Relaxed structures from a DFT study of interstitial H in amorphous Ga-Zn oxide (Ga:Zn = 5:1)

They can include metastable forms and reference structures, such as a clean host or a free molecule. Learned potentials proposed many of the starting structures, and made any amorphous part.

A periodic cell (Ga60O102Zn12), relaxed in HSE06:
174
Lattice="12.7802 0 0 0 12.7802 0 0 0 12.7802" pbc="T T T"
O 9.883 12.554 0.052
Ga 9.285 10.732 0.208
O 3.034 11.545 0.171
O 0.727 2.39 0.308
O 3.223 1.53 0.381
O 10.96 4.468 0.548
Zn 8.208 7.333 0.514
Ga 5.096 8.618 0.549
O 5.916 12.764 0.631
Ga 11.809 2.828 0.827
O 6.966 4.209 0.764
O 2.817 4.717 0.806
O 9.383 9.021 0.949
Ga 4.149 0.102 0.973
O 0.609 9.716 0.98
O 8.444 1.618 1.188
Ga 5.788 5.601 1.238
O 4.53 7.02 1.19
Zn 2.278 3.01 1.45
O 1.963 7.328 1.392
Ga 1.818 10.938 1.548
O 11.95 7.202 1.745
O 8.303 11.642 1.776
O 11.228 1.401 1.867
Ga 9.676 0.303 2.006
Ga 7.551 3.03 1.981
O 1.253 12.631 2.019
Ga 3.182 5.998 2.086
O 7.132 6.661 2.143
Ga 10.349 8.061 2.118
O 5.406 9.571 2.107
Ga 6.839 0.137 2.217
Ga 0.631 8.271 2.163
Ga 11.354 5.449 2.333
O 9.676 6.348 2.391
O 12.237 3.827 2.538
O 10.971 11.676 2.486
Ga 12.352 0.128 2.637
O 4.809 5.052 2.711
O 3.982 12.376 2.702
O 6.281 1.888 2.754
O 2.52 10.154 3.083
O 8.507 3.991 3.196
Zn 6.201 8.072 3.213
Ga 4.327 10.614 3.163
O 2.292 2.35 3.265
Zn 7.9 10.586 3.389
Ga 8.208 5.824 3.509
Zn 2.444 0.452 3.627
O 8.971 0.851 3.723
O 2.321 5.677 3.656
O 6.508 11.907 3.73
O 10.635 8.863 3.763
O 0.548 8.479 3.981
O 7.802 8.839 3.999
Ga 12.352 2.874 4.093
Ga 10.952 10.696 4.05
O 12.552 1.064 4.214
O 11.66 5.958 4.324
O 4.859 7.379 4.427
Ga 5.586 2.15 4.454
Zn 9.004 2.69 4.527
Ga 4.97 5.402 4.54
O 12.529 11.272 4.669
Ga 2.609 3.317 4.777
O 4.483 3.557 4.809
Ga 11.868 7.723 4.804
O 6.791 5.356 4.895
Zn 1.382 10.14 4.887
O 4.805 10.318 4.945
O 9.373 10.976 4.915
O 4.649 0.715 5.119
O 10.796 3.224 5.12
O 0.805 3.849 5.13
Ga 2.308 6.691 5.102
O 8.925 6.67 5.146
Ga 8.84 12.731 5.312
O 7.172 2.245 5.44
Ga 8.995 8.563 5.382
O 1.938 12.415 5.398
Ga 5.651 11.961 5.477
Ga 4.461 8.656 5.681
Ga 0.075 0.024 5.821
Ga 12.468 5.145 5.792
O 2.627 8.394 5.802
O 3.575 5.598 6.028
O 0.702 6.713 6.097
O 10.782 8.302 6.231
O 2.705 2.248 6.33
Ga 7.894 5.758 6.342
O 7.336 12.158 6.305
Ga 3.242 0.437 6.498
O 9.85 0.886 6.51
O 12.674 1.73 6.781
Ga 11.043 2.64 6.85
O 8.092 9.222 6.936
O 0.688 9.807 6.934
Ga 7.043 2.964 7.08
O 4.567 12.036 7.142
O 8.425 4.224 7.193
Ga 1.315 8.153 7.291
O 11.867 12.091 7.326
O 11.733 4.496 7.353
O 5.053 8.453 7.367
Ga 3.772 4.596 7.549
O 5.562 3.978 7.628
Ga 7.903 10.978 7.57
Ga 1.386 2.228 7.738
O 7.142 6.66 7.778
Ga 11.003 8.056 8.049
O 2.158 0.523 8.107
Ga 10.411 0.198 8.198
O 2.213 3.912 8.22
Ga 6.809 8.525 8.187
Ga 12.484 10.642 8.241
O 10.361 2.242 8.53
O 12.725 7.523 8.494
O 7.533 2.157 8.627
O 6.495 10.496 8.666
O 9.175 11.616 8.716
Ga 6.174 5.39 8.757
O 10.208 6.606 8.828
O 2.431 7.861 8.767
O 4.394 5.831 8.876
Ga 4.224 7.677 8.871
O 10.979 9.669 8.876
Ga 5.015 11.601 8.859
Ga 11.56 5.343 9
Zn 8.856 3.598 9.166
O 0.373 2.606 9.502
Ga 1.98 12.266 9.602
O 3.436 11.018 9.745
O 5.757 8.113 9.788
O 8.299 8.706 9.754
O 0.631 11.046 9.767
O 11.22 0.358 9.928
Ga 1.481 3.998 9.944
O 5.367 0.208 9.982
Ga 6.64 1.49 10.028
O 7.404 5.022 10.023
O 0.362 5.459 10.002
Ga 1.135 7.181 9.997
Ga 9.56 10.243 10.044
Ga 11.433 2.277 10.091
Zn 8.688 6.77 10.075
O 10.617 4.218 10.186
O 2.337 0.72 10.887
O 2.924 3.689 10.949
O 5.681 2.703 11.016
Ga 6.829 9.229 10.961
O 7.911 0.69 11.087
Zn 3.856 1.968 11.209
O 2.585 6.542 11.231
O 0.768 8.398 11.337
O 5.596 10.548 11.513
Ga 3.791 10.628 11.503
O 8.203 10.583 11.472
O 10.807 10.574 11.489
O 8.543 3.349 11.599
Ga 6.713 4.108 11.646
Zn 0.021 10.165 11.613
Ga 11.299 12.488 11.634
Zn 6.75 12.079 11.753
O 10.918 2.006 11.91
Ga 9.858 4.671 11.905
Ga 3.52 5.11 11.928
O 9.101 6.323 11.904
O 5.328 5.324 12.101
Ga 9.038 1.598 12.187
O 3.579 8.998 12.303
O 0.186 12.224 12.309
Ga 1.457 0.791 12.518
Ga 2.137 7.862 12.453
O 6.688 8.243 12.511

A periodic cell (Ga60O102Zn12), relaxed in r2SCAN:
174
Lattice="12.7802 0 0 0 12.7802 0 0 0 12.7802" pbc="T T T"
O 9.864 12.537 0.058
Ga 9.256 10.722 0.198
O 2.991 11.591 0.172
O 0.708 2.435 0.317
O 3.191 1.6 0.447
Ga 5.097 8.655 0.541
O 10.93 4.497 0.573
Zn 8.219 7.33 0.557
O 5.872 12.737 0.58
Ga 11.783 2.852 0.84
O 6.922 4.183 0.779
O 2.759 4.772 0.796
Ga 4.118 0.137 0.963
O 9.356 9.04 0.966
O 0.566 9.794 0.97
O 8.412 1.6 1.158
Ga 5.771 5.613 1.216
O 4.517 7.041 1.155
O 1.946 7.407 1.393
Zn 2.225 3.085 1.482
Ga 1.764 11.018 1.558
O 11.924 7.294 1.743
O 8.258 11.64 1.805
O 11.175 1.455 1.911
Ga 9.645 0.283 1.976
Ga 7.536 2.998 1.99
Ga 3.151 6.064 2.069
O 5.362 9.578 2.134
O 1.218 12.72 2.059
Ga 6.791 0.086 2.168
O 7.1 6.648 2.161
Ga 10.324 8.14 2.188
Ga 0.609 8.352 2.163
Ga 11.371 5.514 2.308
O 9.651 6.404 2.337
O 12.303 3.883 2.513
O 10.938 11.687 2.492
Ga 12.3 0.153 2.705
O 6.263 1.839 2.72
O 4.744 5.053 2.661
O 3.94 12.414 2.698
O 8.621 3.967 3.108
O 2.45 10.222 3.109
Zn 6.205 8.091 3.223
Ga 4.272 10.635 3.172
O 2.059 2.504 3.409
Ga 8.236 5.788 3.466
Zn 7.896 10.658 3.517
O 2.211 5.708 3.575
Zn 2.448 0.532 3.662
O 9.042 0.963 3.678
O 6.46 11.954 3.763
O 10.56 8.94 3.855
Zn 9.752 2.707 3.992
Ga 0.099 2.93 3.986
O 0.503 8.579 3.98
O 7.792 8.864 4.01
Ga 10.829 10.812 4.135
O 12.493 1.149 4.246
O 11.612 6.02 4.235
Ga 5.626 2.004 4.448
Ga 5.039 5.333 4.465
O 4.927 7.286 4.465
O 4.599 3.471 4.696
O 12.46 11.375 4.669
O 6.847 5.219 4.829
Ga 2.734 3.506 4.924
Ga 11.901 7.745 4.86
Zn 1.286 10.227 4.872
O 4.744 10.271 4.95
O 9.264 11.221 4.957
O 4.53 0.659 5.086
O 11.098 3.405 5.107
Ga 2.154 6.546 5.123
O 8.931 6.62 5.112
Ga 8.594 0.269 5.339
O 0.914 4 5.262
Ga 9.001 8.496 5.364
O 1.89 12.531 5.426
O 7.157 1.925 5.494
Ga 5.565 11.92 5.517
Ga 12.228 5.055 5.714
Ga 4.426 8.577 5.67
Ga 0.029 0.107 5.846
O 2.62 8.205 5.831
O 3.409 5.283 5.903
O 0.523 6.733 6.062
Ga 7.905 5.684 6.299
O 10.755 8.278 6.261
O 7.234 12.167 6.355
Ga 3.217 0.496 6.546
O 9.854 1.011 6.483
O 2.836 2.381 6.471
O 12.684 1.785 6.822
Ga 11.009 2.657 6.832
O 8.097 9.184 6.912
O 0.706 9.838 6.894
Ga 7.082 2.865 7.027
O 8.437 4.155 7.158
O 4.499 12.027 7.165
Ga 1.287 8.149 7.268
O 11.829 12.126 7.327
O 11.65 4.512 7.392
O 5.034 8.428 7.362
Ga 3.742 4.426 7.541
Ga 7.913 10.948 7.514
O 5.576 3.9 7.559
O 7.129 6.616 7.707
Ga 1.363 2.29 7.809
O 2.137 0.577 8.143
Ga 10.971 8.062 8.078
Ga 10.37 0.239 8.193
Ga 6.801 8.489 8.162
Ga 12.478 10.668 8.22
O 2.135 3.97 8.298
O 12.713 7.571 8.503
O 7.55 2.126 8.624
O 10.353 2.253 8.553
O 6.494 10.453 8.64
Ga 6.166 5.333 8.682
O 9.145 11.637 8.685
O 4.379 5.773 8.773
O 2.417 7.855 8.752
O 10.179 6.619 8.87
Ga 4.208 7.624 8.862
O 10.965 9.701 8.859
Ga 5.017 11.559 8.855
Ga 11.524 5.348 9.033
Zn 8.844 3.59 9.159
O 0.355 2.61 9.586
Ga 1.972 12.29 9.624
O 8.286 8.689 9.733
O 3.417 11.028 9.748
O 5.757 8.045 9.778
O 0.613 11.071 9.762
O 11.185 0.36 9.941
O 5.402 0.144 10.003
Ga 6.632 1.475 10.014
Ga 1.43 4.034 10.028
O 7.383 5 9.982
Ga 1.117 7.208 9.989
Ga 9.543 10.262 10.025
Ga 11.404 2.282 10.121
O 0.31 5.498 10.061
Zn 8.63 6.75 10.079
O 10.587 4.22 10.216
O 2.358 0.736 10.925
Ga 6.819 9.193 10.947
O 5.658 2.691 11
O 2.91 3.705 10.98
O 7.911 0.676 11.073
Zn 3.843 2 11.248
O 2.596 6.574 11.21
O 0.756 8.428 11.334
O 8.185 10.578 11.447
O 5.577 10.507 11.523
O 10.797 10.57 11.483
Ga 3.768 10.655 11.511
O 8.512 3.352 11.6
Ga 6.698 4.102 11.638
Zn 0.014 10.185 11.625
Ga 11.282 12.477 11.637
Zn 6.715 12.065 11.688
O 10.895 2.017 11.943
Ga 9.824 4.68 11.922
Ga 3.514 5.141 11.932
O 9.033 6.314 11.91
O 5.328 5.337 12.078
Ga 9.015 1.601 12.174
O 3.559 9.033 12.319
O 0.177 12.252 12.318
Ga 2.129 7.889 12.442
Ga 1.434 0.831 12.538
O 6.698 8.242 12.529

A periodic cell (Ga60HO102Zn12, charge -1), relaxed in r2SCAN:
175
Lattice="12.7802 0 0 0 12.7802 0 0 0 12.7802" pbc="T T T"
O 9.857 12.538 0.061
Ga 9.28 10.711 0.211
O 3.02 11.606 0.168
O 0.712 2.328 0.324
O 3.231 1.575 0.41
Zn 8.208 7.317 0.543
O 5.945 0 0.609
O 10.935 4.406 0.566
Ga 5.001 8.564 0.557
O 6.99 4.236 0.746
H 1.51 6.981 0.803
Ga 11.8 2.763 0.864
O 2.676 4.789 0.891
O 9.424 8.985 0.919
Ga 4.181 0.148 0.964
O 0.957 9.458 1.002
O 8.449 1.611 1.2
Ga 5.766 5.622 1.223
O 4.38 6.956 1.156
Zn 2.226 3.014 1.47
Ga 1.898 10.897 1.587
O 12.054 7.172 1.834
O 8.293 11.606 1.785
O 11.247 1.327 1.914
Ga 9.689 0.255 2.01
Ga 7.547 3.038 1.968
O 1.218 12.585 1.97
O 7.114 6.671 2.147
Ga 10.421 8.038 2.09
O 5.357 9.542 2.095
Ga 6.851 0.13 2.216
Ga 11.346 5.422 2.341
Ga 3.209 5.863 2.294
O 9.674 6.338 2.328
Ga 0.824 8.152 2.344
O 10.958 11.568 2.439
O 12.248 3.809 2.541
O 4.893 5.018 2.742
O 4.001 12.414 2.685
Ga 12.352 0.012 2.755
O 6.288 1.885 2.758
O 2.283 7.325 3.054
O 2.333 2.288 3.248
O 8.53 3.985 3.177
Zn 6.167 8.074 3.205
O 2.561 10.28 3.201
Ga 4.405 10.666 3.203
Zn 7.899 10.571 3.397
Ga 8.209 5.819 3.505
Zn 2.45 0.421 3.631
O 8.946 0.801 3.715
O 6.44 11.856 3.694
O 10.438 8.792 3.787
O 2.53 5.074 3.918
O 0.215 8.843 3.968
Ga 10.993 10.583 4.024
Ga 12.274 2.882 4.115
O 7.675 8.872 4.083
O 12.56 1.102 4.237
O 11.629 5.944 4.309
O 4.888 7.33 4.426
Ga 5.597 2.134 4.467
Zn 8.943 2.657 4.527
Ga 5.002 5.356 4.621
O 12.51 11.413 4.559
Ga 2.6 3.369 4.707
Ga 11.832 7.718 4.817
O 4.551 3.529 4.923
O 6.839 5.307 4.916
Ga 2.363 6.685 4.868
Zn 1.396 10.224 4.905
O 9.411 10.94 4.917
O 4.832 10.294 4.99
O 4.652 0.69 5.122
O 10.705 3.205 5.124
O 8.939 6.671 5.13
O 0.695 3.754 5.224
Ga 8.885 12.69 5.319
Ga 8.986 8.575 5.353
O 1.924 12.426 5.428
O 7.191 2.206 5.457
Ga 5.65 11.935 5.51
O 2.621 8.404 5.728
Ga 4.457 8.605 5.68
Ga 0.053 0.076 5.831
Ga 12.48 5.16 5.787
O 0.72 6.744 5.909
O 3.684 5.769 6.105
O 10.765 8.306 6.243
O 2.669 2.283 6.283
O 7.351 12.131 6.287
Ga 7.935 5.75 6.356
Ga 3.249 0.485 6.495
O 9.815 0.898 6.532
O 12.613 1.714 6.868
Ga 10.998 2.681 6.866
O 0.677 9.8 6.853
O 8.12 9.202 6.961
Ga 7.046 2.969 7.084
O 8.452 4.21 7.224
Ga 1.348 8.131 7.165
O 4.565 12.059 7.169
O 11.8 12.058 7.251
O 11.701 4.528 7.351
O 5.058 8.445 7.377
Ga 3.779 4.638 7.526
O 5.572 3.984 7.644
Ga 7.907 10.96 7.57
Ga 1.376 2.293 7.7
O 7.168 6.649 7.795
Ga 11.013 8.044 8.046
O 2.2 0.61 8.118
Ga 12.475 10.633 8.15
Ga 10.406 0.202 8.2
O 2.222 3.949 8.226
Ga 6.81 8.513 8.192
O 12.748 7.468 8.369
O 7.511 2.143 8.637
O 10.33 2.261 8.554
O 2.432 7.891 8.684
O 6.497 10.478 8.67
O 9.173 11.607 8.723
Ga 6.168 5.396 8.771
O 4.388 5.819 8.927
O 10.208 6.615 8.863
Ga 4.213 7.662 8.877
O 11.014 9.656 8.89
Ga 5.009 11.571 8.87
Ga 11.558 5.347 9.016
Zn 8.837 3.571 9.216
O 0.372 2.651 9.499
O 0.643 11.12 9.633
Ga 2.003 12.338 9.595
O 5.758 8.091 9.802
O 8.297 8.688 9.778
O 3.416 11.03 9.76
O 11.249 0.358 9.904
Ga 1.155 7.218 9.924
O 5.412 0.125 10.041
Ga 6.617 1.473 10.04
Ga 1.484 4.04 9.956
O 0.354 5.499 10.014
Ga 9.543 10.228 10.039
Ga 11.443 2.286 10.091
O 7.388 5.028 10.055
Zn 8.68 6.757 10.09
O 10.629 4.214 10.217
O 2.321 0.754 10.927
O 5.643 2.69 11.018
O 2.87 3.786 11.049
Ga 6.809 9.18 11.007
O 7.911 0.666 11.078
O 2.573 6.681 11.181
O 0.681 8.501 11.174
Zn 3.789 2.069 11.282
Zn 12.762 10.259 11.319
Ga 3.756 10.618 11.524
O 8.167 10.555 11.493
O 10.778 10.598 11.454
O 8.531 3.323 11.572
Ga 6.667 4.108 11.646
O 5.56 10.486 11.566
Ga 11.278 12.536 11.645
Zn 6.714 12.048 11.714
O 10.921 1.94 11.917
Ga 9.839 4.655 11.923
O 9.1 6.317 11.922
Ga 3.417 5.267 12.015
O 5.261 5.295 12.132
Ga 9.013 1.578 12.191
O 0.179 12.142 12.249
O 3.468 9.012 12.358
Ga 1.902 7.992 12.478
O 6.632 8.172 12.55
Ga 1.461 0.702 12.595

A periodic cell (Ga60HO102Zn12, charge -1), relaxed in HSE06:
175
Lattice="12.7802 0 0 0 12.7802 0 0 0 12.7802" pbc="T T T"
O 9.859 12.527 0.065
Ga 9.276 10.712 0.209
O 3.023 11.59 0.167
O 0.701 2.323 0.33
O 3.217 1.56 0.404
Zn 8.207 7.335 0.536
O 10.944 4.411 0.558
Ga 4.997 8.55 0.563
O 5.931 12.774 0.61
O 6.96 4.211 0.75
H 1.51 6.977 0.81
Ga 11.793 2.768 0.866
O 2.68 4.785 0.903
O 9.438 8.992 0.925
Ga 4.167 0.136 0.958
O 0.981 9.445 1.016
O 8.46 1.618 1.194
Ga 5.761 5.612 1.227
O 4.378 6.947 1.156
Zn 2.222 3.005 1.468
Ga 1.906 10.894 1.594
O 12.053 7.173 1.845
O 8.286 11.616 1.788
O 11.239 1.326 1.901
Ga 9.678 0.261 2.01
Ga 7.541 3.024 1.966
O 1.206 12.568 1.975
O 7.116 6.661 2.138
Ga 10.422 8.04 2.102
O 5.342 9.527 2.099
Ga 6.831 0.109 2.216
Ga 11.349 5.428 2.345
Ga 3.21 5.859 2.302
O 9.681 6.341 2.341
Ga 0.831 8.143 2.351
O 12.218 3.805 2.549
O 10.951 11.583 2.454
Ga 12.342 0.023 2.743
O 4.89 5.026 2.746
O 3.994 12.404 2.676
O 6.302 1.864 2.767
O 2.28 7.308 3.063
O 8.51 3.982 3.174
Zn 6.172 8.067 3.211
O 2.567 10.286 3.208
Ga 4.411 10.663 3.208
O 2.326 2.285 3.251
Zn 7.906 10.582 3.417
Ga 8.205 5.813 3.499
Zn 2.443 0.415 3.621
O 8.947 0.803 3.72
O 6.418 11.836 3.688
O 10.45 8.804 3.791
O 2.545 5.07 3.931
O 0.223 8.826 3.973
Ga 10.986 10.598 4.03
Ga 12.269 2.881 4.122
O 7.693 8.866 4.07
O 12.541 1.099 4.23
O 11.635 5.949 4.318
O 4.893 7.325 4.434
Ga 5.607 2.123 4.473
Zn 8.944 2.661 4.524
Ga 4.998 5.348 4.622
O 12.505 11.407 4.573
Ga 2.608 3.363 4.705
Ga 11.833 7.718 4.819
O 4.558 3.517 4.907
O 6.834 5.314 4.912
Ga 2.367 6.676 4.878
Zn 1.383 10.221 4.901
O 9.407 10.954 4.914
O 4.83 10.287 4.994
O 4.659 0.684 5.125
O 10.705 3.197 5.136
O 8.928 6.664 5.126
O 0.693 3.757 5.214
Ga 8.884 12.7 5.323
Ga 8.984 8.559 5.351
O 1.919 12.443 5.429
O 7.19 2.21 5.47
Ga 5.643 11.927 5.516
O 2.629 8.385 5.74
Ga 4.457 8.599 5.678
Ga 0.055 0.081 5.824
Ga 12.489 5.162 5.788
O 0.73 6.736 5.919
O 3.69 5.75 6.107
O 10.762 8.29 6.244
O 2.679 2.289 6.284
O 7.349 12.12 6.275
Ga 7.922 5.753 6.351
Ga 3.249 0.488 6.491
O 9.816 0.89 6.541
O 12.627 1.721 6.86
Ga 11.019 2.686 6.873
O 0.685 9.794 6.855
O 8.117 9.2 6.951
Ga 7.045 2.974 7.091
O 8.434 4.224 7.229
Ga 1.358 8.129 7.172
O 4.561 12.063 7.169
O 11.814 12.07 7.256
O 11.709 4.534 7.351
O 5.062 8.437 7.37
Ga 3.785 4.638 7.536
Ga 7.908 10.955 7.557
Ga 1.388 2.29 7.7
O 5.573 3.985 7.651
O 7.166 6.653 7.792
Ga 11.029 8.047 8.046
O 2.21 0.616 8.118
Ga 12.481 10.637 8.138
Ga 10.408 0.197 8.197
O 2.239 3.934 8.238
Ga 6.808 8.517 8.185
O 12.761 7.484 8.375
O 10.337 2.267 8.548
O 7.508 2.156 8.644
O 6.493 10.478 8.645
O 2.441 7.889 8.692
O 9.173 11.598 8.71
Ga 6.176 5.398 8.769
O 4.399 5.824 8.922
O 10.229 6.624 8.871
Ga 4.222 7.662 8.866
O 11.019 9.662 8.877
Ga 5.013 11.574 8.867
Ga 11.56 5.343 9.018
Zn 8.837 3.579 9.211
O 0.366 2.657 9.5
O 0.65 11.128 9.616
Ga 2.012 12.341 9.589
O 5.76 8.103 9.791
O 8.298 8.699 9.778
O 3.423 11.043 9.766
O 11.231 0.363 9.904
Ga 1.16 7.222 9.931
O 5.432 0.125 10.024
Ga 6.621 1.48 10.043
Ga 1.481 4.041 9.953
O 0.36 5.502 9.996
Ga 9.541 10.231 10.03
Ga 11.439 2.285 10.086
O 7.382 5.033 10.06
Zn 8.696 6.769 10.094
O 10.627 4.217 10.216
O 2.32 0.756 10.921
O 5.642 2.692 11.015
Ga 6.806 9.185 11.002
O 7.909 0.682 11.087
O 2.855 3.797 11.06
O 2.558 6.678 11.198
O 0.687 8.507 11.176
Zn 3.78 2.087 11.286
Zn 12.748 10.262 11.284
O 10.772 10.603 11.438
O 5.563 10.495 11.536
Ga 3.763 10.611 11.523
O 8.168 10.555 11.495
O 8.53 3.338 11.583
Ga 6.66 4.11 11.646
Ga 11.268 12.538 11.643
Zn 6.715 12.055 11.711
O 10.912 1.941 11.909
Ga 9.843 4.661 11.922
O 9.106 6.321 11.923
Ga 3.409 5.272 12.028
O 5.253 5.291 12.138
Ga 9.014 1.594 12.191
O 0.172 12.155 12.233
O 3.478 9.006 12.353
Ga 1.901 8.001 12.484
O 6.626 8.185 12.546
Ga 1.449 0.711 12.574

A periodic cell (Ga60O102Zn12), relaxed in r2SCAN:
174
Lattice="12.7802 0 0 0 12.7802 0 0 0 12.7802" pbc="T T T"
O 3.053 11.574 0.145
O 9.844 12.549 0.058
Ga 9.312 10.709 0.205
O 0.703 2.298 0.322
O 3.219 1.571 0.4
Zn 8.229 7.33 0.534
O 5.958 0.013 0.608
O 10.944 4.401 0.556
Ga 5.027 8.533 0.553
O 6.992 4.253 0.733
Ga 4.196 0.165 0.945
Ga 11.796 2.751 0.86
O 9.462 8.984 0.91
O 2.588 4.796 0.961
O 1.256 9.23 1.031
O 4.321 6.95 1.138
O 8.446 1.623 1.191
Ga 5.769 5.632 1.222
Zn 2.188 2.988 1.478
Ga 2.042 10.863 1.629
O 12.12 7.177 1.793
O 8.293 11.605 1.778
O 11.255 1.311 1.914
O 1.211 12.49 1.946
Ga 9.693 0.254 1.995
Ga 7.539 3.049 1.957
O 7.125 6.679 2.132
Ga 10.455 8.032 2.078
O 5.362 9.515 2.08
Ga 6.876 0.143 2.212
Ga 11.37 5.414 2.323
Ga 3.231 5.814 2.346
O 9.709 6.341 2.317
O 10.953 11.545 2.413
O 12.267 3.803 2.525
Ga 0.817 8.129 2.482
O 3.927 12.362 2.63
O 4.918 5.016 2.746
Ga 12.359 12.756 2.748
O 6.287 1.887 2.752
O 2.272 7.263 3.05
O 2.354 2.274 3.249
O 8.527 3.994 3.165
Zn 6.172 8.06 3.216
Ga 4.485 10.677 3.216
O 2.614 10.222 3.251
Zn 7.891 10.566 3.378
Ga 8.225 5.826 3.499
Zn 2.444 0.412 3.63
O 6.367 11.813 3.637
O 8.905 0.792 3.688
O 10.465 8.782 3.776
O 2.575 5.061 3.977
O 0.222 8.862 4.035
Ga 10.983 10.584 4.014
Ga 12.276 2.875 4.099
O 7.686 8.865 4.065
O 12.596 1.1 4.205
O 11.667 5.96 4.288
O 4.872 7.318 4.414
Ga 5.6 2.132 4.463
Zn 8.93 2.66 4.516
O 12.502 11.423 4.532
Ga 5.014 5.348 4.646
Ga 2.61 3.346 4.717
O 4.564 3.526 4.937
O 6.852 5.328 4.915
Ga 2.384 6.664 4.919
Ga 11.82 7.719 4.855
Zn 1.423 10.268 4.941
O 9.402 10.939 4.897
O 4.857 10.278 5.007
O 4.637 0.678 5.074
O 10.702 3.199 5.095
O 8.961 6.672 5.124
O 0.696 3.746 5.207
Ga 8.981 8.577 5.348
Ga 8.894 12.696 5.301
O 1.919 12.409 5.424
O 7.188 2.216 5.459
Ga 5.644 11.937 5.508
Ga 4.465 8.595 5.676
Ga 0.046 0.091 5.811
Ga 12.493 5.154 5.775
O 2.634 8.378 5.762
O 0.728 6.733 5.941
O 3.717 5.784 6.147
O 7.352 12.136 6.247
O 2.665 2.277 6.276
O 10.756 8.327 6.256
Ga 7.948 5.762 6.358
Ga 3.249 0.487 6.481
O 9.812 0.914 6.508
Ga 10.988 2.685 6.844
O 0.7 9.796 6.844
O 12.608 1.72 6.854
O 8.122 9.21 6.946
Ga 7.043 2.989 7.083
O 4.57 12.076 7.145
O 8.458 4.221 7.225
Ga 1.36 8.128 7.201
O 11.774 12.062 7.205
O 11.692 4.528 7.33
O 5.066 8.451 7.373
Ga 7.911 10.972 7.538
Ga 3.785 4.651 7.564
Ga 1.372 2.295 7.693
O 5.577 4.01 7.662
O 7.172 6.662 7.794
O 2.205 0.623 8.098
Ga 10.996 8.063 8.061
Ga 12.467 10.649 8.097
Ga 10.401 0.217 8.183
O 2.232 3.94 8.239
Ga 6.823 8.529 8.19
O 12.738 7.508 8.387
O 10.326 2.263 8.535
O 7.507 2.161 8.635
O 6.503 10.498 8.638
O 9.167 11.624 8.699
Ga 6.166 5.424 8.785
O 2.424 7.851 8.762
Ga 5.03 11.601 8.846
O 10.205 6.621 8.861
Ga 4.228 7.683 8.858
O 11.023 9.683 8.89
Ga 11.536 5.335 8.995
O 4.38 5.836 8.975
Zn 8.831 3.572 9.217
O 0.37 2.65 9.492
O 0.659 11.155 9.556
Ga 2.029 12.354 9.567
O 3.432 11.041 9.719
O 5.765 8.112 9.796
O 8.303 8.704 9.757
O 11.25 0.361 9.886
O 5.364 0.181 10
Ga 6.598 1.494 10.029
Ga 1.473 4.037 9.958
O 0.34 5.499 9.988
Ga 1.077 7.228 9.957
Ga 9.536 10.259 10.023
Ga 11.438 2.287 10.071
O 7.376 5.061 10.077
Zn 8.679 6.772 10.093
O 10.627 4.208 10.208
O 2.333 0.753 10.918
O 5.632 2.709 11.02
Ga 6.827 9.196 10.995
O 7.91 0.69 11.055
O 2.846 3.827 11.08
O 0.65 8.595 11.146
Zn 12.703 10.345 11.173
Zn 3.778 2.092 11.27
O 10.768 10.631 11.437
O 2.309 6.661 11.492
O 5.631 10.559 11.496
O 8.194 10.553 11.494
Ga 3.841 10.69 11.472
O 8.529 3.339 11.562
Ga 6.65 4.127 11.642
Ga 11.265 12.586 11.646
Zn 6.782 12.073 11.737
O 10.918 1.932 11.905
Ga 9.842 4.664 11.917
O 9.13 6.336 11.917
Ga 3.369 5.265 12.117
Ga 9.001 1.602 12.182
O 5.215 5.295 12.155
O 3.613 9.013 12.194
O 0.17 12.141 12.215
Ga 1.964 8.239 12.374
O 6.649 8.176 12.534
Ga 1.459 0.683 12.575
